Relaxed point defects in ScPt7 (I4/mmm)

Each is one defect in a periodic cell, named by the atoms that it adds and removes. Nearby atoms may have rearranged, and its site needn't be the most stable one. Unless it was free, the lattice is the bulk crystal's, which may come from another functional.

One Pt vacancy (Pt62Sc9), relaxed in r2SCAN:
71
Lattice="5.9089 5.9089 8.0149 5.9089 -5.9089 8.0149 23.6355 0 16.0298" pbc="T T T"
Pt 1.945 0 2.009
Pt 3.927 0 4.067
Pt 5.909 0 6.028
Pt 7.881 -3.937 8.016
Pt 7.866 0 8.003
Pt 7.881 3.937 8.016
Pt 9.847 -3.932 9.988
Pt 7.885 -1.97 9.988
Pt 11.818 -1.962 9.963
Pt 9.856 0 9.963
Pt 13.779 0 9.963
Pt 7.885 1.97 9.988
Pt 11.818 1.962 9.963
Pt 9.847 3.932 9.988
Pt 11.818 -3.932 11.937
Pt 15.75 0 11.937
Pt 11.818 3.932 11.937
Pt 11.818 0 11.95
Pt 9.868 -1.95 12.091
Pt 13.768 -1.95 12.091
Pt 9.868 1.95 12.091
Pt 13.768 1.95 12.091
Pt 13.799 -3.945 14.037
Pt 15.763 -1.981 14.037
Pt 17.727 0 14.043
Pt 15.763 1.981 14.037
Pt 13.799 3.945 14.037
Pt 11.818 -1.979 14.063
Pt 13.796 0 14.063
Pt 11.818 1.979 14.063
Sc 15.764 -3.946 15.999
Pt 17.727 -1.957 16.018
Pt 21.663 -1.972 16.031
Sc 15.744 0 16.043
Sc 19.709 0 16.043
Sc 23.635 0 16.041
Pt 17.727 1.957 16.018
Pt 21.663 1.972 16.031
Sc 15.764 3.946 15.999
Pt 21.659 -3.939 18.003
Pt 19.697 -1.976 18.003
Pt 23.635 -1.945 18.039
Pt 17.727 0 18.018
Pt 21.691 0 18.039
Pt 23.635 1.945 18.039
Pt 19.697 1.976 18.003
Pt 21.659 3.939 18.003
Pt 21.672 -1.963 19.953
Pt 25.599 -1.963 19.953
Pt 21.672 1.963 19.953
Pt 25.599 1.963 19.953
Pt 23.635 -3.927 20.096
Pt 19.709 0 20.096
Pt 23.635 3.927 20.096
Pt 23.635 -1.937 21.98
Pt 21.698 0 21.98
Pt 25.573 0 21.98
Pt 23.635 1.937 21.98
Pt 25.599 -3.928 22.052
Pt 27.563 -1.964 22.052
Pt 27.563 1.964 22.052
Pt 25.599 3.928 22.052
Sc 25.598 -1.963 24.014
Pt 23.635 0 23.976
Pt 27.587 0 24.033
Sc 25.598 1.963 24.014
Sc 29.544 -1.982 24.058
Sc 29.544 1.982 24.058
Pt 29.544 0 26.033
Pt 31.521 0 27.967
Pt 33.475 0 30.093
